Relaxed structures from a DFT study of Mg on Si's site in SiC (P63mc); 4H polytype

They can include metastable forms, forms that only their symmetry keeps from distorting, and reference structures, such as a clean host or a free molecule. Many lattices were held, and may come from another functional. Learned potentials proposed many of the starting structures, and made any amorphous part.

A supercell with the defect (48 C, 1 Mg and 47 Si atoms, charge -2), relaxed in r2SCAN:
96
Lattice="9.2337 5.3311 0 -9.2337 5.3311 0 0 5.3311 10.0772" pbc="T T T"
C -1.539 2.664 1.888
C 1.539 2.665 1.888
C -6.156 5.33 1.887
C -3.077 5.33 1.895
C 0 5.329 1.889
C 3.078 5.329 1.895
C 6.156 5.33 1.886
C -4.615 7.996 1.887
C -1.539 7.996 1.888
C 1.539 7.996 1.888
C 4.616 7.996 1.887
C 0 10.662 2.065
Si 0.001 1.755 2.53
Si -4.622 4.443 2.514
Si -1.537 4.436 2.517
Si 1.538 4.436 2.518
Si 4.624 4.443 2.514
Si -6.158 7.104 2.512
Si -3.072 7.11 2.515
Si 0.001 7.111 2.516
Si 3.074 7.11 2.515
Si 6.16 7.103 2.512
Si -1.519 9.784 2.529
Si 1.522 9.785 2.53
C -1.537 4.445 4.415
C 1.54 4.445 4.415
C -6.153 7.104 4.411
C -3.078 7.104 4.413
C 0.001 7.109 4.416
C 3.081 7.105 4.412
C 6.156 7.104 4.41
C -4.616 9.768 4.409
C -1.556 9.765 4.433
C 1.559 9.765 4.433
C 4.618 9.768 4.41
C 0.002 12.461 4.435
Si -3.08 5.328 5.036
Si 3.081 5.328 5.036
Si -7.692 7.999 5.044
Si -4.616 7.994 5.039
Si -1.541 8 5.043
Si 1.543 8 5.043
Si 4.618 7.994 5.039
Si 7.694 7.999 5.043
Si -3.079 10.658 5.044
Si 0.001 10.665 5.024
Si 3.081 10.658 5.044
Si 0.001 5.333 5.059
C 0 5.33 6.944
C -4.613 7.996 6.927
C -1.538 8.003 6.916
C 1.538 8.004 6.916
C 4.613 7.996 6.927
C -6.147 10.657 6.911
C -3.082 10.665 6.927
C 0 10.666 6.924
C 3.081 10.665 6.928
C 6.147 10.657 6.911
C -1.552 13.325 6.916
C 1.552 13.325 6.916
Si -1.561 6.232 7.577
Si 1.559 6.232 7.577
Si -6.158 8.889 7.559
Si -3.076 8.889 7.565
Si 0 8.885 7.556
Si 3.075 8.889 7.565
Si 6.156 8.888 7.559
Si -4.619 11.551 7.566
Si -1.541 11.552 7.563
Si 1.539 11.553 7.564
Si 4.617 11.551 7.566
Si -0.001 14.193 7.576
C -1.705 6.316 9.385
C 1.705 6.317 9.384
C 0 8.882 9.45
C -0.001 14.026 9.384
C -6.161 8.89 9.451
C -3.097 8.912 9.457
C 3.097 8.913 9.458
C 6.159 8.889 9.451
C -1.552 11.522 9.457
C 1.551 11.524 9.458
C -4.588 11.556 9.459
C 4.586 11.556 9.458
Mg 0 5.332 10.049
Si -4.622 8.001 10.067
Si -1.56 7.987 10.056
Si 1.561 7.988 10.056
Si 4.624 8.001 10.067
Si -6.154 10.687 10.057
Si -3.077 10.663 10.076
Si 0.001 10.654 10.067
Si 3.078 10.663 10.076
Si 6.155 10.686 10.057
Si -1.519 13.314 10.056
Si 1.519 13.315 10.057

A supercell with the defect (48 C, 1 Mg and 47 Si atoms, charge -2), relaxed in HSE06:
96
Lattice="9.2337 5.3311 0 -9.2337 5.3311 0 0 5.3311 10.0772" pbc="T T T"
C -1.539 2.665 1.888
C 1.539 2.665 1.888
C -6.155 5.33 1.887
C -3.077 5.33 1.895
C 0 5.329 1.889
C 3.078 5.329 1.895
C 6.156 5.329 1.887
C -4.615 7.995 1.888
C -1.539 7.996 1.888
C 1.54 7.996 1.888
C 4.616 7.996 1.888
C 0.001 10.662 2.07
Si 0.001 1.756 2.532
Si -4.622 4.443 2.514
Si -1.537 4.436 2.517
Si 1.538 4.436 2.518
Si 4.624 4.442 2.514
Si -6.158 7.104 2.512
Si -3.072 7.11 2.515
Si 0.001 7.111 2.516
Si 3.074 7.11 2.515
Si 6.16 7.103 2.512
Si -1.52 9.784 2.53
Si 1.523 9.784 2.531
C -1.537 4.444 4.415
C 1.54 4.445 4.415
C -6.153 7.104 4.411
C -3.078 7.104 4.413
C 0.001 7.108 4.415
C 3.081 7.104 4.412
C 6.156 7.104 4.411
C -4.616 9.768 4.41
C -1.557 9.764 4.433
C 1.56 9.764 4.434
C 4.618 9.768 4.41
C 0.002 12.462 4.436
Si -3.08 5.327 5.035
Si 3.081 5.327 5.035
Si -7.692 7.999 5.043
Si -4.616 7.994 5.039
Si -1.541 8 5.043
Si 1.543 8 5.043
Si 4.618 7.994 5.038
Si 7.694 7.999 5.043
Si -3.08 10.658 5.045
Si 0.001 10.665 5.021
Si 3.081 10.658 5.045
Si 0.001 5.333 5.058
C 0 5.33 6.943
C -4.613 7.996 6.928
C -1.538 8.003 6.916
C 1.538 8.004 6.916
C 4.613 7.996 6.927
C -6.147 10.657 6.91
C -3.082 10.665 6.928
C 0 10.666 6.923
C 3.081 10.665 6.929
C 6.147 10.657 6.911
C -1.553 13.325 6.916
C 1.552 13.326 6.916
Si -1.561 6.232 7.575
Si 1.559 6.232 7.576
Si -6.158 8.889 7.559
Si -3.075 8.888 7.565
Si 0 8.886 7.556
Si 3.074 8.888 7.565
Si 6.156 8.888 7.559
Si -4.619 11.551 7.567
Si -1.541 11.553 7.563
Si 1.539 11.553 7.564
Si 4.617 11.551 7.567
Si -0.001 14.193 7.574
C -1.708 6.318 9.384
C 1.707 6.318 9.383
C -0.001 14.024 9.382
C -6.16 8.89 9.452
C -3.097 8.913 9.458
C 0 8.883 9.45
C 3.098 8.914 9.458
C 6.159 8.889 9.451
C -1.552 11.522 9.457
C 1.551 11.523 9.458
C -4.587 11.556 9.459
C 4.586 11.556 9.459
Mg 0 5.332 10.05
Si -4.622 8.001 10.067
Si -1.56 7.989 10.056
Si 1.562 7.99 10.056
Si 4.624 8.001 10.067
Si -6.153 10.687 10.057
Si -3.077 10.663 10.076
Si 0.001 10.655 10.067
Si 3.078 10.663 10.076
Si 6.153 10.686 10.057
Si -1.52 13.313 10.056
Si 1.52 13.314 10.056

A supercell with the defect (48 C, 1 Mg and 47 Si atoms, charge -2), relaxed in PBEsol:
96
Lattice="9.2337 5.3311 0 -9.2337 5.3311 0 0 5.3311 10.0772" pbc="T T T"
Si -3.077 5.332 0
Si 3.078 5.332 -0.001
C -1.538 2.665 1.888
C 1.539 2.666 1.888
C -6.155 5.329 1.887
C -3.077 5.329 1.895
C 0 5.33 1.889
C 3.078 5.329 1.896
C 6.156 5.328 1.886
C -4.616 7.995 1.888
C -1.54 7.996 1.887
C 1.541 7.996 1.888
C 4.617 7.995 1.888
C 0.001 10.662 2.067
Si 0.002 1.758 2.53
Si -4.621 4.442 2.514
Si -1.536 4.437 2.517
Si 1.538 4.437 2.518
Si 4.623 4.442 2.515
Si -6.158 7.103 2.513
Si -3.073 7.109 2.516
Si 0.001 7.112 2.516
Si 3.075 7.109 2.516
Si 6.161 7.103 2.512
Si -1.523 9.782 2.529
Si 1.525 9.783 2.53
C -1.537 4.445 4.414
C 1.54 4.445 4.414
C -6.153 7.104 4.411
C -3.078 7.104 4.413
C 0.001 7.109 4.414
C 3.081 7.104 4.412
C 6.156 7.104 4.41
C -4.616 9.768 4.409
C -1.557 9.765 4.432
C 1.56 9.765 4.433
C 4.618 9.768 4.41
C 0.002 12.463 4.434
Si -3.08 5.327 5.035
Si 3.082 5.327 5.035
Si -7.691 8 5.043
Si -4.616 7.994 5.04
Si -1.541 8 5.043
Si 1.543 8 5.043
Si 4.618 7.994 5.039
Si 7.693 8 5.042
Si -3.08 10.658 5.045
Si 0.001 10.666 5.019
Si 3.082 10.658 5.046
Si 0.001 5.333 5.057
C 0 5.33 6.941
C -4.613 7.995 6.929
C -1.537 8.003 6.916
C 1.537 8.003 6.916
C 4.612 7.995 6.928
C -6.148 10.656 6.91
C -3.083 10.665 6.929
C 0 10.667 6.921
C 3.081 10.665 6.93
C 6.147 10.656 6.911
C -1.553 13.325 6.916
C 1.552 13.326 6.916
Si -1.56 6.231 7.573
Si 1.558 6.232 7.574
Si -6.157 8.889 7.56
Si -3.075 8.888 7.566
Si 0 8.887 7.555
Si 3.073 8.888 7.566
Si 6.156 8.888 7.56
Si -4.621 11.551 7.568
Si -1.541 11.553 7.563
Si 1.539 11.554 7.564
Si 4.618 11.55 7.568
Si -0.001 14.194 7.572
C -1.706 6.316 9.385
C 1.705 6.317 9.383
C -0.001 14.026 9.383
C -6.159 8.889 9.453
C -3.096 8.912 9.458
C 0.001 8.884 9.45
C 3.097 8.913 9.458
C 6.158 8.888 9.452
C -1.552 11.522 9.457
C 1.551 11.524 9.458
C -4.589 11.556 9.46
C 4.587 11.555 9.459
Mg 0 5.332 10.05
Si -4.62 8 10.067
Si -1.558 7.99 10.057
Si 1.56 7.991 10.057
Si 4.622 8 10.067
Si -6.153 10.684 10.058
Si 0.001 10.657 10.067
Si 6.153 10.684 10.058
Si -1.523 13.313 10.057
Si 1.523 13.315 10.058

A supercell with the defect (48 C, 1 Mg and 47 Si atoms, charge -2), relaxed in RPBE:
96
Lattice="9.2337 5.3311 0 -9.2337 5.3311 0 0 5.3311 10.0772" pbc="T T T"
Si -3.077 5.332 0
Si 3.078 5.332 -0.001
C -1.538 2.665 1.888
C 1.539 2.666 1.888
C -6.155 5.329 1.887
C -3.077 5.33 1.895
C 0 5.33 1.889
C 3.078 5.329 1.896
C 6.156 5.328 1.886
C -4.616 7.995 1.888
C -1.54 7.996 1.888
C 1.54 7.996 1.888
C 4.616 7.995 1.888
C 0.001 10.662 2.066
Si 0.002 1.758 2.53
Si -4.622 4.442 2.514
Si -1.536 4.437 2.518
Si 1.538 4.437 2.518
Si 4.623 4.442 2.515
Si -6.158 7.104 2.513
Si -3.073 7.109 2.516
Si 0.001 7.111 2.516
Si 3.074 7.11 2.516
Si 6.161 7.103 2.512
Si -1.522 9.783 2.529
Si 1.525 9.783 2.53
C -1.537 4.445 4.414
C 1.54 4.445 4.414
C -6.153 7.104 4.41
C -3.078 7.104 4.412
C 0.001 7.108 4.414
C 3.081 7.104 4.412
C 6.156 7.104 4.41
C -4.616 9.768 4.409
C -1.557 9.765 4.432
C 1.56 9.764 4.432
C 4.618 9.768 4.409
C 0.002 12.463 4.434
Si -3.08 5.327 5.035
Si 3.081 5.327 5.035
Si -7.691 8 5.043
Si -4.616 7.994 5.04
Si -1.541 8 5.042
Si 1.543 8 5.042
Si 4.618 7.994 5.039
Si 7.693 8 5.042
Si -3.08 10.658 5.045
Si 0.001 10.665 5.019
Si 3.082 10.658 5.045
Si 0.001 5.333 5.058
C 0 5.33 6.943
C -4.613 7.995 6.929
C -1.537 8.003 6.916
C 1.537 8.003 6.916
C 4.612 7.995 6.928
C -6.148 10.656 6.91
C -3.082 10.665 6.929
C 0 10.667 6.921
C 3.081 10.665 6.929
C 6.147 10.656 6.911
C -1.553 13.325 6.916
C 1.552 13.326 6.916
Si -1.56 6.231 7.575
Si 1.558 6.232 7.575
Si -6.157 8.888 7.56
Si -3.075 8.888 7.566
Si 0 8.886 7.556
Si 3.074 8.888 7.566
Si 6.156 8.888 7.56
Si -4.62 11.55 7.568
Si -1.541 11.553 7.563
Si 1.539 11.554 7.564
Si 4.618 11.55 7.568
Si -0.001 14.194 7.573
C -1.705 6.316 9.386
C 1.704 6.316 9.384
C -0.001 14.027 9.384
C -6.16 8.89 9.453
C -3.096 8.912 9.458
C 0.001 8.883 9.45
C 3.097 8.913 9.458
C 6.158 8.888 9.452
C -1.552 11.522 9.457
C 1.551 11.524 9.458
C -4.589 11.556 9.46
C 4.587 11.555 9.459
Mg 0 5.332 10.05
Si -4.621 8 10.067
Si -1.558 7.989 10.057
Si 1.56 7.991 10.057
Si 4.623 8.001 10.067
Si -6.153 10.685 10.058
Si 0.001 10.656 10.067
Si 6.153 10.684 10.058
Si -1.522 13.313 10.057
Si 1.522 13.315 10.057
